Relaxed structures from a DFT study of Co on Si's site in SiC (P63mc)

They can include metastable forms and reference structures, such as a clean host or a free molecule. Learned potentials proposed many of the starting structures, and made any amorphous part.

A periodic cell (C200CoSi199, charge -1, net moment 4 μB), relaxed in DD-r2SCAN (15.1% exact exchange):
400
Lattice="15.3472 0 0 -7.6736 13.2911 0 0 0 20.0951" pbc="T T T"
Si -0.001 0.001 0.002
Si 3.068 0 0
Si 6.138 0 0
Si 9.208 0 -0.001
Si 12.278 -0.001 -0.001
Si -1.535 2.659 0.001
Si 1.534 2.659 0.002
Si 4.604 2.659 0
Si 7.673 2.659 0
Si 10.742 2.66 -0.002
Si -3.07 5.317 0
Si -0.001 5.316 0.001
Si 3.068 5.317 0.002
Si 6.138 5.317 0.001
Si 9.207 5.317 0
Si -4.605 7.975 0
Si -1.537 7.975 -0.002
Si 1.535 7.975 -0.001
Si 4.604 7.975 0.001
Si 7.673 7.975 0.001
Si -6.14 10.633 0.001
Si -3.071 10.633 0
Si -0.001 10.633 -0.001
Si 3.069 10.633 0
Si 6.138 10.633 0.001
C -0.001 0.001 1.883
C 3.069 -0.001 1.881
C 6.138 0 1.882
C 9.207 0 1.882
C 1.534 2.659 1.883
C 4.604 2.659 1.881
C 7.672 2.659 1.882
C 10.74 2.66 1.878
C 13.811 2.658 1.881
C -3.071 5.318 1.881
C -0.001 5.318 1.881
C 3.068 5.317 1.883
C 6.138 5.317 1.884
C 9.207 5.317 1.883
C -4.606 7.976 1.883
C -1.538 7.977 1.878
C 1.536 7.977 1.879
C 4.603 7.975 1.884
C 7.672 7.975 1.884
C -6.14 10.634 1.884
C -3.071 10.634 1.882
C -0.001 10.633 1.882
C 3.069 10.633 1.882
C 6.138 10.633 1.884
C 4.603 13.289 1.879
Si -0.001 1.774 2.519
Si 3.07 1.772 2.513
Si 6.138 1.773 2.513
Si 9.207 1.773 2.512
Si 12.273 1.771 2.508
Si -1.536 4.431 2.515
Si 1.533 4.43 2.519
Si 4.602 4.43 2.515
Si 7.672 4.431 2.514
Si 10.743 4.431 2.513
Si -3.07 7.089 2.513
Si -0.001 7.093 2.508
Si 3.067 7.088 2.514
Si 6.137 7.089 2.514
Si 9.207 7.089 2.514
Si -4.605 9.748 2.514
Si -1.536 9.747 2.512
Si 1.534 9.747 2.512
Si 4.603 9.747 2.514
Si 7.673 9.748 2.514
Si -6.14 12.407 2.515
Si -3.071 12.406 2.513
Si -0.001 12.405 2.512
Si 3.069 12.405 2.512
Si 6.138 12.407 2.514
C -0.002 1.774 4.403
C 3.074 1.77 4.393
C 6.139 1.772 4.401
C 9.205 1.772 4.4
C 12.267 1.768 4.384
C -1.538 4.432 4.397
C 1.532 4.431 4.403
C 4.603 4.43 4.403
C 7.672 4.431 4.402
C 10.741 4.431 4.401
C -3.071 7.09 4.401
C -0.002 7.1 4.384
C 3.068 7.089 4.402
C 6.138 7.089 4.403
C 9.207 7.089 4.403
C -4.605 9.748 4.402
C -1.536 9.75 4.4
C 1.535 9.749 4.4
C 4.603 9.747 4.402
C 7.673 9.748 4.403
C -6.14 12.406 4.403
C -3.069 12.405 4.401
C 0 12.405 4.401
C 3.068 12.404 4.4
C 6.138 12.406 4.402
Si -0.001 0.007 5.029
Si 3.07 0.002 5.027
Si 6.138 0 5.023
Si 9.208 0.001 5.023
Si 12.276 0.004 5.024
Si 1.536 2.658 5.041
Si 4.603 2.657 5.027
Si 7.672 2.658 5.024
Si 10.742 2.657 5.024
Si 13.802 2.657 5.028
Si -3.067 5.315 5.027
Si -0.004 5.326 5.028
Si 3.063 5.314 5.029
Si 6.136 5.316 5.025
Si 9.208 5.316 5.025
Si -4.604 7.975 5.025
Si -1.534 7.976 5.024
Si 1.53 7.975 5.024
Si 4.601 7.974 5.025
Si 7.672 7.975 5.024
Si -6.14 10.636 5.025
Si -3.07 10.634 5.024
Si -0.001 10.633 5.023
Si 3.068 10.634 5.024
Si 6.138 10.636 5.025
C 0.001 0.001 6.909
C 9.207 -0.001 6.906
C 1.624 2.607 6.889
C 13.723 2.622 6.867
C 4.623 2.658 6.909
C 7.673 2.659 6.908
C 10.724 2.66 6.907
C 3.069 5.315 6.909
C 6.138 5.318 6.909
C 9.205 5.318 6.908
C 12.272 5.32 6.908
C -0.013 5.412 6.867
C -1.546 7.99 6.907
C 1.54 7.984 6.907
C 4.604 7.975 6.908
C 7.672 7.976 6.908
C 10.74 7.977 6.908
C -6.14 10.633 6.909
C -3.07 10.633 6.908
C 0 10.634 6.906
C 3.069 10.633 6.907
C 6.139 10.633 6.908
C -4.594 13.275 6.909
C -1.532 13.29 6.907
C 4.599 13.282 6.907
Si 1.545 0.889 7.535
Si 4.605 0.886 7.534
Si 7.674 0.886 7.534
Si 10.744 0.888 7.533
Si 13.81 0.902 7.53
Co 0.003 3.543 7.534
Si 3.072 3.534 7.535
Si 6.143 3.543 7.536
Si 9.204 3.544 7.535
Si 12.276 3.539 7.53
Si -1.531 6.207 7.53
Si 1.52 6.197 7.53
Si 4.598 6.2 7.535
Si 7.672 6.203 7.536
Si 10.744 6.202 7.535
Si -3.071 8.864 7.535
Si -0.002 8.859 7.533
Si 3.068 8.862 7.535
Si 6.137 8.862 7.535
Si 9.207 8.862 7.536
Si -4.601 11.516 7.536
Si -1.535 11.518 7.534
Si 1.535 11.519 7.534
Si 4.603 11.52 7.535
Si 7.673 11.525 7.535
C 1.54 0.882 9.43
C 4.606 0.885 9.427
C 7.675 0.886 9.426
C 10.743 0.886 9.426
C 13.812 0.886 9.425
C 3.076 3.542 9.43
C 6.142 3.544 9.428
C 9.209 3.545 9.427
C 12.279 3.543 9.427
C -1.532 6.202 9.427
C 1.535 6.203 9.425
C 4.604 6.202 9.427
C 7.674 6.203 9.427
C 10.743 6.202 9.427
C -3.069 8.86 9.427
C 0 8.861 9.426
C 3.07 8.861 9.427
C 6.139 8.861 9.427
C 9.208 8.861 9.427
C -4.603 11.516 9.428
C -1.534 11.518 9.426
C 1.535 11.519 9.426
C 4.604 11.519 9.427
C 7.674 11.519 9.427
C 0.01 3.538 9.527
Si 0.001 0.005 10.042
Si 3.069 0 10.046
Si 6.139 0 10.045
Si 9.21 0.001 10.045
Si 12.282 0.003 10.043
Si -1.521 2.661 10.048
Si 4.603 2.659 10.046
Si 7.675 2.659 10.046
Si 10.749 2.66 10.044
Si -3.064 5.313 10.041
Si 0.004 5.303 10.048
Si 3.066 5.313 10.042
Si 6.138 5.316 10.045
Si 9.21 5.316 10.045
Si -4.603 7.973 10.045
Si -1.533 7.969 10.044
Si 1.534 7.97 10.043
Si 4.603 7.974 10.045
Si 7.673 7.975 10.046
Si -6.139 10.634 10.045
Si -3.069 10.631 10.046
Si 0 10.631 10.045
Si 3.07 10.632 10.045
Si 6.139 10.634 10.045
Si 1.532 2.66 10.054
C 0 0 11.932
C 6.14 -0.001 11.932
C 9.209 0 11.931
C 12.277 -0.001 11.932
C 1.546 2.652 11.948
C 4.607 2.656 11.934
C 7.675 2.658 11.932
C 10.742 2.657 11.933
C 13.805 2.653 11.945
C -3.069 5.316 11.931
C 0.001 5.325 11.945
C 3.069 5.316 11.932
C 6.139 5.316 11.932
C 9.209 5.316 11.932
C -4.604 7.974 11.932
C -1.534 7.976 11.933
C 1.535 7.976 11.932
C 4.604 7.974 11.931
C 7.674 7.975 11.932
C -6.139 10.633 11.932
C -3.068 10.632 11.932
C 0.001 10.633 11.931
C 3.07 10.633 11.931
C 6.139 10.633 11.931
C -4.601 13.289 11.934
Si 0.001 1.774 12.56
Si 3.073 1.77 12.566
Si 6.14 1.772 12.559
Si 9.21 1.772 12.558
Si 12.278 1.772 12.563
Si -1.532 4.429 12.559
Si 1.533 4.428 12.56
Si 4.603 4.429 12.558
Si 7.674 4.43 12.558
Si 10.745 4.43 12.557
Si -3.068 7.087 12.557
Si 0 7.089 12.563
Si 3.068 7.087 12.558
Si 6.138 7.088 12.558
Si 9.209 7.088 12.558
Si -4.604 9.747 12.558
Si -1.534 9.746 12.558
Si 1.535 9.746 12.558
Si 4.604 9.747 12.558
Si 7.674 9.747 12.558
Si -6.139 12.407 12.558
Si -3.069 12.404 12.559
Si 0.001 12.405 12.558
Si 3.071 12.405 12.558
Si 6.14 12.407 12.558
C 7.674 4.43 14.45
C 6.139 7.089 14.45
C 9.208 7.089 14.45
C -4.604 9.747 14.45
C 1.535 9.747 14.45
C 4.604 9.747 14.45
C 7.674 9.747 14.45
C 0 12.405 14.45
C 3.069 12.405 14.45
C 0 1.771 14.454
C 3.073 1.77 14.457
C 6.14 1.772 14.451
C 9.208 1.772 14.45
C 12.275 1.77 14.455
C -1.535 4.431 14.453
C 1.536 4.431 14.454
C 4.604 4.43 14.451
C 10.743 4.43 14.45
C -3.069 7.089 14.45
C 0 7.092 14.455
C 3.069 7.089 14.45
C -1.535 9.747 14.45
C -6.138 12.405 14.451
C -3.068 12.404 14.451
C 6.139 12.405 14.45
Si 0 0.001 15.071
Si 3.07 -0.001 15.072
Si 6.139 0 15.07
Si 9.209 0 15.07
Si 12.277 0 15.071
Si -1.535 2.658 15.07
Si 1.536 2.658 15.071
Si 4.605 2.658 15.072
Si 7.674 2.658 15.07
Si 10.743 2.658 15.071
Si -3.069 5.316 15.07
Si 0 5.317 15.07
Si 3.069 5.316 15.071
Si 6.139 5.316 15.07
Si 9.209 5.316 15.069
Si -4.604 7.974 15.069
Si -1.535 7.975 15.071
Si 1.535 7.975 15.071
Si 4.604 7.974 15.07
Si 7.674 7.975 15.07
Si -6.139 10.633 15.07
Si -3.069 10.633 15.07
Si 0 10.633 15.07
Si 3.069 10.633 15.069
Si 6.139 10.633 15.07
C 0 0 16.956
C 3.069 -0.001 16.957
C 6.139 0 16.955
C 9.208 0 16.954
C 12.278 -0.001 16.956
C -1.535 2.658 16.956
C 1.535 2.658 16.956
C 4.605 2.659 16.957
C 7.673 2.659 16.955
C 10.742 2.659 16.956
C -3.07 5.317 16.955
C 0 5.317 16.956
C 3.07 5.317 16.956
C 6.139 5.317 16.955
C 9.208 5.317 16.954
C -4.605 7.975 16.954
C -1.536 7.975 16.956
C 1.535 7.975 16.956
C 4.604 7.975 16.954
C 7.673 7.975 16.955
C -6.139 10.633 16.955
C -3.07 10.633 16.955
C 0 10.633 16.954
C 3.069 10.633 16.954
C 6.139 10.633 16.954
Si 1.534 0.886 17.584
Si 4.604 0.886 17.584
Si 7.673 0.886 17.583
Si 10.743 0.886 17.583
Si 13.812 0.886 17.584
Si 0 3.544 17.584
Si 3.069 3.545 17.584
Si 6.139 3.545 17.584
Si 9.208 3.545 17.583
Si 12.278 3.545 17.584
Si -1.535 6.202 17.584
Si 1.534 6.202 17.584
Si 4.604 6.203 17.584
Si 7.673 6.203 17.583
Si 10.743 6.203 17.583
Si -3.07 8.861 17.583
Si 0 8.861 17.583
Si 3.07 8.861 17.583
Si 6.139 8.861 17.583
Si 9.208 8.861 17.583
Si -4.605 11.519 17.584
Si -1.535 11.519 17.583
Si 1.535 11.519 17.583
Si 4.604 11.519 17.583
Si 7.673 11.519 17.584
C 1.534 0.886 19.474
C 4.604 0.886 19.473
C 7.673 0.887 19.473
C 10.742 0.886 19.472
C 13.812 0.886 19.473
C 0 3.545 19.473
C 3.069 3.545 19.474
C 6.139 3.545 19.473
C 9.207 3.545 19.472
C 12.277 3.545 19.473
C -1.536 6.203 19.473
C 1.534 6.203 19.473
C 4.604 6.203 19.474
C 7.673 6.203 19.473
C 10.742 6.203 19.473
C -3.071 8.861 19.472
C -0.001 8.861 19.472
C 3.07 8.861 19.472
C 6.138 8.861 19.473
C 9.207 8.861 19.473
C -4.605 11.519 19.473
C -1.535 11.519 19.473
C 1.534 11.519 19.473
C 4.604 11.518 19.472
C 7.673 11.519 19.474

A periodic cell (C200CoSi199, charge -2, net moment 3 μB), relaxed in DD-r2SCAN (15.1% exact exchange):
400
Lattice="15.3472 0 0 -7.6736 13.2911 0 0 0 20.0951" pbc="T T T"
Si 0 0.001 0.004
Si 3.068 -0.001 0
Si 6.138 0 0
Si 9.208 0 0
Si 12.278 -0.001 0
Si -1.534 2.659 0.005
Si 1.534 2.659 0.005
Si 4.604 2.66 0
Si 7.673 2.659 0.001
Si 10.742 2.66 0
Si -3.069 5.316 0.004
Si 0 5.316 0.005
Si 3.068 5.316 0.004
Si 6.138 5.317 0.002
Si 9.208 5.317 0.002
Si -4.604 7.975 0.002
Si -1.536 7.975 0
Si 1.536 7.975 0
Si 4.604 7.975 0.002
Si 7.673 7.975 0.002
Si -6.139 10.633 0.002
Si -3.071 10.633 0.001
Si 0 10.633 0
Si 3.07 10.633 0.001
Si 6.139 10.633 0.002
C 0 0 1.883
C 6.139 0 1.881
C 9.208 0 1.881
C -1.536 2.658 1.882
C 1.535 2.658 1.882
C 4.607 2.66 1.877
C 7.673 2.659 1.881
C 10.74 2.66 1.877
C -3.07 5.316 1.883
C 0 5.318 1.882
C 3.069 5.317 1.883
C 6.139 5.317 1.884
C 9.208 5.317 1.884
C -4.605 7.975 1.884
C -1.537 7.977 1.877
C 1.537 7.977 1.877
C 4.604 7.975 1.884
C 7.673 7.975 1.884
C -6.139 10.633 1.883
C -3.07 10.633 1.881
C 0 10.633 1.881
C 3.07 10.633 1.882
C 6.139 10.633 1.883
C -4.604 13.288 1.877
C 4.604 13.288 1.877
Si 0 1.775 2.526
Si 3.072 1.77 2.512
Si 6.138 1.773 2.514
Si 9.209 1.773 2.514
Si 12.274 1.77 2.512
Si -1.533 4.429 2.526
Si 1.533 4.429 2.526
Si 4.602 4.43 2.517
Si 7.673 4.43 2.515
Si 10.745 4.43 2.517
Si -3.068 7.087 2.517
Si 0 7.093 2.512
Si 3.067 7.087 2.517
Si 6.138 7.088 2.516
Si 9.209 7.088 2.516
Si -4.604 9.747 2.515
Si -1.535 9.746 2.514
Si 1.535 9.746 2.514
Si 4.604 9.747 2.515
Si 7.673 9.748 2.516
Si -6.14 12.408 2.517
Si -3.071 12.405 2.514
Si 0 12.405 2.513
Si 3.07 12.405 2.514
Si 6.139 12.408 2.517
C 0 1.773 4.402
C 3.081 1.765 4.38
C 6.141 1.772 4.399
C 9.205 1.772 4.399
C 12.265 1.765 4.38
C -1.534 4.43 4.402
C 1.534 4.43 4.402
C 4.604 4.43 4.402
C 7.673 4.431 4.403
C 10.743 4.43 4.402
C -3.069 7.089 4.402
C 0 7.103 4.38
C 3.069 7.089 4.402
C 6.139 7.089 4.403
C 9.208 7.089 4.403
C -4.605 9.747 4.403
C -1.536 9.75 4.399
C 1.535 9.75 4.399
C 4.604 9.747 4.403
C 7.673 9.747 4.403
C -6.139 12.406 4.402
C -3.068 12.403 4.399
C 0 12.405 4.4
C 3.067 12.403 4.399
C 6.138 12.406 4.402
Si 0 0.011 5.033
Si 3.071 0.005 5.028
Si 6.138 0 5.023
Si 9.208 0 5.023
Si 12.276 0.005 5.028
Si 4.601 2.654 5.028
Si 7.673 2.657 5.026
Si 10.746 2.654 5.028
Si -3.06 5.311 5.033
Si 3.06 5.311 5.033
Si 6.136 5.314 5.027
Si 9.211 5.314 5.027
Si -4.601 7.973 5.027
Si -1.53 7.974 5.028
Si 1.53 7.974 5.028
Si 4.6 7.973 5.027
Si 7.673 7.975 5.026
Si -6.139 10.637 5.027
Si -3.068 10.634 5.026
Si 0 10.633 5.023
Si 3.068 10.634 5.026
Si 6.138 10.637 5.027
Si 1.543 2.654 5.051
Si 13.804 2.654 5.051
Si 0 5.326 5.051
C 0 0 6.91
C 6.141 -0.001 6.906
C 9.206 -0.001 6.906
C 1.643 2.596 6.865
C 13.704 2.596 6.865
C 4.627 2.66 6.908
C 7.673 2.659 6.908
C 10.719 2.66 6.908
C -3.07 5.317 6.91
C 3.069 5.317 6.91
C 6.14 5.318 6.909
C 9.207 5.318 6.909
C 0 5.441 6.865
C -1.548 7.995 6.908
C 1.547 7.995 6.908
C 4.606 7.975 6.909
C 7.673 7.975 6.908
C 10.741 7.975 6.909
C -3.071 10.633 6.908
C 0 10.636 6.906
C 3.07 10.633 6.908
C 6.139 10.631 6.909
C 9.208 10.631 6.909
C -4.594 13.27 6.908
C 4.593 13.27 6.908
Si 1.544 0.908 7.524
Si 4.601 0.888 7.53
Si 7.673 0.887 7.533
Si 10.746 0.888 7.53
Si 13.803 0.908 7.524
Co 0 3.545 7.542
Si 3.055 3.525 7.524
Si 6.141 3.542 7.534
Si 9.206 3.542 7.534
Si 12.292 3.525 7.524
Si -1.511 6.2 7.524
Si 1.511 6.2 7.524
Si 4.594 6.197 7.534
Si 7.673 6.202 7.535
Si 10.752 6.197 7.534
Si -3.068 8.864 7.534
Si 0 8.858 7.53
Si 3.068 8.864 7.534
Si 6.138 8.861 7.535
Si 9.209 8.861 7.535
Si -4.601 11.519 7.534
Si -1.536 11.519 7.533
Si 1.535 11.519 7.533
Si 4.601 11.519 7.534
Si 7.673 11.53 7.534
C 1.537 0.887 9.427
C 4.605 0.886 9.426
C 7.673 0.886 9.426
C 10.742 0.886 9.426
C 13.81 0.887 9.427
C 3.069 3.542 9.426
C 6.14 3.544 9.428
C 9.207 3.544 9.428
C 12.277 3.542 9.426
C -1.533 6.204 9.427
C 1.532 6.204 9.427
C 4.603 6.202 9.427
C 7.673 6.203 9.427
C 10.743 6.202 9.427
C -3.07 8.862 9.427
C 0 8.862 9.426
C 3.069 8.862 9.428
C 6.139 8.861 9.427
C 9.208 8.861 9.427
C -4.604 11.518 9.427
C -1.535 11.519 9.426
C 1.534 11.519 9.426
C 4.603 11.518 9.428
C 7.673 11.52 9.427
C 0 3.544 9.569
Si 0 0.012 10.035
Si 3.062 0.007 10.041
Si 6.136 0.002 10.042
Si 9.211 0.002 10.042
Si 12.285 0.007 10.041
Si -1.512 2.672 10.049
Si 1.511 2.672 10.049
Si 4.595 2.661 10.041
Si 7.673 2.66 10.044
Si 10.752 2.661 10.041
Si -3.059 5.311 10.035
Si 0 5.29 10.049
Si 3.059 5.311 10.035
Si 6.136 5.316 10.042
Si 9.211 5.316 10.043
Si -4.602 7.973 10.042
Si -1.533 7.965 10.041
Si 1.532 7.965 10.041
Si 4.602 7.973 10.042
Si 7.673 7.975 10.043
Si -6.14 10.636 10.042
Si -3.071 10.632 10.044
Si 0 10.63 10.042
Si 3.07 10.632 10.044
Si 6.139 10.636 10.042
C 0 0.001 11.931
C 3.072 -0.001 11.933
C 6.139 0 11.931
C 9.208 0 11.931
C 12.275 -0.001 11.933
C 4.606 2.657 11.933
C 7.673 2.658 11.932
C 10.741 2.657 11.933
C -3.069 5.316 11.931
C 3.068 5.316 11.931
C 6.138 5.316 11.931
C 9.208 5.316 11.931
C -4.604 7.975 11.931
C -1.535 7.977 11.933
C 1.534 7.977 11.933
C 4.604 7.975 11.931
C 7.673 7.975 11.931
C -6.139 10.633 11.931
C -3.069 10.633 11.932
C 0 10.634 11.931
C 3.069 10.633 11.932
C 6.139 10.633 11.931
C 1.549 2.65 11.955
C 13.798 2.65 11.955
C 0 5.333 11.955
Si 0 1.778 12.558
Si 3.07 1.772 12.565
Si 6.137 1.773 12.556
Si 9.209 1.773 12.556
Si 12.277 1.772 12.565
Si -1.53 4.428 12.558
Si 1.53 4.428 12.558
Si 4.6 4.429 12.555
Si 7.673 4.43 12.556
Si 10.747 4.429 12.555
Si -3.067 7.086 12.555
Si 0 7.089 12.565
Si 3.066 7.086 12.555
Si 6.138 7.088 12.556
Si 9.209 7.088 12.556
Si -4.604 9.747 12.556
Si -1.535 9.746 12.556
Si 1.535 9.746 12.556
Si 4.604 9.747 12.556
Si 7.673 9.748 12.556
Si -6.14 12.409 12.555
Si -3.071 12.406 12.556
Si 0 12.405 12.556
Si 3.071 12.406 12.556
Si 6.14 12.409 12.555
C 7.673 4.431 14.449
C 6.139 7.089 14.449
C 9.208 7.089 14.449
C -4.604 9.747 14.449
C 4.604 9.747 14.449
C 7.673 9.747 14.449
C 0 12.405 14.449
C 0 1.771 14.456
C 3.074 1.769 14.459
C 6.139 1.772 14.45
C 9.207 1.772 14.45
C 12.272 1.769 14.459
C -1.536 4.431 14.456
C 1.535 4.431 14.456
C 4.604 4.43 14.45
C 10.743 4.43 14.45
C -3.069 7.089 14.45
C 0 7.095 14.459
C 3.069 7.089 14.45
C -1.535 9.748 14.45
C 1.535 9.748 14.45
C -6.139 12.405 14.45
C -3.069 12.405 14.45
C 3.068 12.405 14.45
C 6.138 12.405 14.45
Si 0 0.002 15.07
Si 3.07 0 15.071
Si 6.139 0 15.068
Si 9.208 0 15.068
Si 12.277 0 15.071
Si -1.536 2.658 15.07
Si 1.535 2.658 15.07
Si 4.604 2.658 15.071
Si 7.673 2.658 15.068
Si 10.742 2.658 15.071
Si -3.068 5.316 15.07
Si 0 5.318 15.07
Si 3.068 5.316 15.07
Si 6.138 5.316 15.068
Si 9.209 5.316 15.068
Si -4.604 7.974 15.068
Si -1.535 7.976 15.071
Si 1.534 7.976 15.071
Si 4.603 7.974 15.068
Si 7.673 7.975 15.068
Si -6.139 10.634 15.068
Si -3.069 10.633 15.068
Si 0 10.633 15.068
Si 3.069 10.633 15.068
Si 6.138 10.634 15.068
C 0 -0.001 16.956
C 3.069 -0.001 16.956
C 6.139 0 16.954
C 9.208 0 16.954
C 12.277 -0.001 16.956
C -1.535 2.658 16.957
C 1.535 2.658 16.957
C 4.605 2.659 16.956
C 7.673 2.659 16.954
C 10.741 2.659 16.956
C -3.071 5.317 16.956
C 0 5.317 16.957
C 3.07 5.317 16.956
C 6.139 5.317 16.954
C 9.208 5.317 16.954
C -4.605 7.975 16.954
C -1.536 7.976 16.956
C 1.536 7.976 16.956
C 4.604 7.975 16.954
C 7.673 7.975 16.954
C -6.14 10.633 16.954
C -3.07 10.633 16.954
C 0 10.633 16.954
C 3.069 10.633 16.954
C 6.139 10.633 16.954
Si 1.534 0.887 17.585
Si 4.604 0.886 17.584
Si 7.673 0.887 17.583
Si 10.743 0.886 17.584
Si 13.813 0.887 17.585
Si 0 3.545 17.585
Si 3.069 3.545 17.585
Si 6.139 3.545 17.584
Si 9.208 3.545 17.584
Si 12.278 3.545 17.585
Si -1.535 6.202 17.585
Si 1.534 6.202 17.585
Si 4.604 6.203 17.584
Si 7.673 6.203 17.583
Si 10.743 6.203 17.584
Si -3.07 8.861 17.584
Si 0 8.861 17.584
Si 3.07 8.861 17.584
Si 6.139 8.861 17.583
Si 9.208 8.861 17.583
Si -4.605 11.518 17.583
Si -1.535 11.519 17.583
Si 1.535 11.519 17.583
Si 4.604 11.518 17.584
Si 7.673 11.519 17.584
C 1.534 0.886 19.473
C 4.604 0.886 19.472
C 7.673 0.887 19.472
C 10.743 0.886 19.472
C 13.812 0.886 19.473
C 0 3.545 19.473
C 3.069 3.545 19.473
C 6.14 3.546 19.472
C 9.207 3.546 19.472
C 12.277 3.545 19.473
C -1.535 6.203 19.473
C 1.535 6.203 19.473
C 4.604 6.203 19.473
C 7.673 6.203 19.473
C 10.742 6.203 19.473
C -3.071 8.861 19.472
C 0 8.861 19.472
C 3.071 8.861 19.472
C 6.139 8.861 19.473
C 9.208 8.861 19.473
C -4.605 11.518 19.472
C -1.535 11.519 19.472
C 1.535 11.519 19.472
C 4.604 11.518 19.472
C 7.673 11.519 19.473
